Relaxed structures: P42/mnm IrO2(101) on Cmcm TiSi2(001)

2 cells of IrO2(101) on 2 of TiSi2(001), with [11-1] along [1-10]; the film is strained by +1.4% and −4.2% in the plane and +1.2% along its normal. The learned potential PET-MAD placed the film on the substrate, for up to three pairs of terminations. DFT then relaxed up to 6 Å on each side of the interface, with the rest of the substrate held and the rest of the film rigid, and the same atoms of each slab alone.

The interface (20 Ir, 40 O, 28 Si and 14 Ti atoms), relaxed in r2SCAN+rVV10:
102
Lattice="-1.7612 6.7505 0 -7.0448 0 0 0 0 38.4" pbc="T T F"
Si -5.283 0.593 7.026
Si -1.761 0.593 7.026
Si -7.045 3.375 7.177
Si -3.523 3.375 7.177
Ti -5.282 5.375 7.227
Ti -1.759 5.375 7.227
Ti -7.044 1.374 8.91
Ti -3.521 1.374 8.91
Si -5.28 3.388 8.885
Si -1.758 3.388 8.885
Si -7.044 5.963 8.944
Si -3.522 5.963 8.944
Si -5.284 0.813 10.697
Si -1.762 0.813 10.697
Si -7.045 3.367 10.7
Si -3.523 3.367 10.7
Ti -5.283 5.349 10.726
Ti -1.761 5.349 10.726
Ti -7.045 1.392 12.458
Ti -3.522 1.392 12.458
Si -5.284 3.379 12.458
Si -1.761 3.379 12.458
Si -7.045 5.962 12.458
Si -3.522 5.962 12.458
Si -5.28 0.752 14.247
Si -1.746 0.816 14.204
Ti -5.303 5.378 14.224
Ti -1.738 5.359 14.219
Si -7.052 3.361 14.273
Si -3.526 3.389 14.292
Ti -3.503 1.375 15.947
Si -3.504 5.967 15.914
Ti -7.024 1.342 16.017
Si -1.7 3.348 16.1
Si -5.338 3.426 16.068
Si -7.082 5.996 16.136
Si -1.858 0.768 17.74
Si -3.609 3.327 17.753
Ti -2.004 5.313 17.838
Ti -5.191 5.525 17.77
Si -5.067 0.939 17.89
Si -7.165 2.594 18.189
O -1.491 1.79 19.135
O -4.269 2.881 19.246
O -5.996 5.048 19.341
O -8.538 6.143 19.392
Ir -2.461 3.385 20.016
Ir -3.327 6.644 20.007
Ir -6.805 6.721 20.043
Ir -6.079 3.259 20.084
O -3.309 0.363 20.84
O -5.897 1.514 20.921
O -7.788 3.658 20.935
O -3.318 4.91 20.892
O -1.186 0.645 21.927
O -3.088 2.761 21.941
O -5.602 4.047 21.987
O -7.444 6.123 21.969
Ir -6.497 0.98 22.733
Ir -2.968 1.012 22.71
Ir -3.874 4.377 22.741
Ir -7.386 4.375 22.75
O -4.753 1.309 23.552
O -7.265 2.614 23.561
O -2.123 4.689 23.551
O -4.611 6.01 23.563
O -0.121 0.442 24.521
O -2.614 1.764 24.522
O -4.519 3.821 24.525
O -7.015 5.137 24.533
Ir -4.396 2.072 25.352
Ir -0.873 2.073 25.353
Ir -5.275 5.448 25.353
Ir -1.755 5.448 25.352
O -4.241 0.341 26.191
O -6.191 2.355 26.187
O -1.599 3.716 26.191
O -3.55 5.73 26.187
O -1.581 1.524 27.126
O -4.045 2.882 27.134
O -5.984 4.899 27.126
O -8.448 6.257 27.134
Ir -2.321 3.147 27.982
Ir -5.82 3.179 27.983
Ir -6.724 6.522 27.982
Ir -3.179 6.554 27.983
O -3.212 0.08 28.783
O -5.686 1.42 28.789
O -7.615 3.455 28.783
O -3.045 4.795 28.789
O -1.082 0.625 29.772
O -3.052 2.607 29.758
O -5.485 4 29.772
O -7.455 5.983 29.758
Ir -2.961 0.802 30.59
Ir -6.337 0.989 30.589
Ir -7.364 4.178 30.59
Ir -3.695 4.364 30.589
O -4.626 1.139 31.421
O -7.075 2.503 31.445
O -1.984 4.514 31.421
O -4.433 5.878 31.445

The strained slab of P42/mnm IrO2(101) alone (20 Ir and 40 O atoms), relaxed in r2SCAN+rVV10:
60
Lattice="-1.7612 6.7505 0 -7.0448 0 0 0 0 25.6" pbc="T T F"
O -1.733 1.643 6.761
O -4.186 3.01 6.778
O -6.136 5.018 6.761
O -8.589 6.385 6.778
Ir -2.465 3.165 7.574
Ir -5.856 3.326 7.576
Ir -6.868 6.54 7.574
Ir -3.214 6.702 7.576
O -3.329 0.158 8.37
O -5.779 1.531 8.385
O -7.732 3.533 8.37
O -3.137 4.907 8.385
O -1.204 0.686 9.378
O -3.12 2.728 9.37
O -5.607 4.061 9.378
O -7.523 6.103 9.37
Ir -6.49 0.994 10.172
Ir -2.993 0.962 10.169
Ir -7.395 4.337 10.168
Ir -3.847 4.369 10.171
O -4.762 1.266 11.017
O -7.239 2.612 11.027
O -2.12 4.641 11.017
O -4.597 5.987 11.027
O -0.141 0.42 11.961
O -2.617 1.765 11.968
O -4.544 3.796 11.961
O -7.02 5.141 11.968
Ir -4.399 2.053 12.802
Ir -0.875 2.053 12.802
Ir -5.278 5.429 12.802
Ir -1.757 5.428 12.802
O -4.244 0.322 13.641
O -6.194 2.336 13.637
O -1.602 3.697 13.641
O -3.552 5.711 13.637
O -1.583 1.505 14.576
O -4.047 2.863 14.584
O -5.986 4.88 14.576
O -8.45 6.238 14.584
Ir -2.324 3.128 15.432
Ir -5.823 3.159 15.433
Ir -6.727 6.503 15.432
Ir -3.181 6.535 15.433
O -3.215 0.06 16.232
O -5.689 1.401 16.239
O -7.618 3.435 16.232
O -3.047 4.776 16.239
O -1.085 0.605 17.222
O -3.054 2.588 17.208
O -5.487 3.98 17.222
O -7.457 5.963 17.208
Ir -2.964 0.783 18.04
Ir -6.339 0.969 18.038
Ir -7.367 4.158 18.04
Ir -3.698 4.344 18.038
O -4.628 1.12 18.871
O -7.078 2.484 18.894
O -1.986 4.495 18.871
O -4.436 5.859 18.894
